Relaxed structures: Fm-3m SrS(100) on Fm-3m SrO(100)

4 cells of SrS(100) on 5 of SrO(100), with [01-1] along [01-3]; the film is strained by −4.5% and −4.5% in the plane and +1.4% along its normal. The learned potential PET-MAD placed the film on the substrate, for up to three pairs of terminations. DFT then relaxed up to 6 Å on each side of the interface, with the rest of the substrate held and the rest of the film rigid, and the same atoms of each slab alone.

The strained slab of Fm-3m SrS(100) alone (24 S and 24 Sr atoms), relaxed in r2SCAN+rVV10:
48
Lattice="3.6408 7.2816 0 -7.2816 3.6408 0 0 0 28.8" pbc="T T F"
Sr -1.795 1.824 6.823
S 0.935 2.734 6.777
Sr -5.436 3.644 6.823
S -2.705 4.555 6.777
Sr 0.026 5.464 6.823
S 2.756 6.375 6.777
Sr -3.615 7.285 6.823
S -0.885 8.195 6.777
S -1.798 1.825 9.832
Sr 0.933 2.734 9.812
S -5.439 3.646 9.832
Sr -2.708 4.555 9.812
S 0.022 5.466 9.832
Sr 2.753 6.375 9.812
S -3.619 7.286 9.832
Sr -0.887 8.196 9.812
Sr -1.798 1.823 12.872
S 0.932 2.733 12.872
Sr -5.439 3.643 12.872
S -2.708 4.553 12.872
Sr 0.022 5.463 12.872
S 2.753 6.374 12.872
Sr -3.619 7.284 12.872
S -0.888 8.194 12.872
S -1.798 1.823 15.927
Sr 0.932 2.733 15.927
S -5.439 3.643 15.927
Sr -2.708 4.553 15.927
S 0.022 5.463 15.927
Sr 2.753 6.374 15.927
S -3.619 7.284 15.927
Sr -0.888 8.194 15.927
Sr -1.795 1.826 18.987
S 0.936 2.737 18.968
Sr -5.436 3.646 18.987
S -2.705 4.558 18.968
Sr 0.025 5.466 18.987
S 2.756 6.378 18.968
Sr -3.616 7.287 18.987
S -0.885 8.199 18.968
S -1.794 1.826 22.023
Sr 0.937 2.735 21.979
S -5.434 3.646 22.023
Sr -2.704 4.555 21.979
S 0.027 5.466 22.023
Sr 2.757 6.376 21.979
S -3.614 7.287 22.023
Sr -0.883 8.196 21.979
